Relaxed crystal structures

TlCrS2 (R-3m), relaxed in r2SCANh:
{"group": "R-3m", "cell": {"a": 3.617, "c": 21.991}, "sites": [["Cr", "3a", 0, 0, 0], ["Tl", "3b", 0, 0, 0.5], ["S", "6c", 0, 0, 0.2755]]}
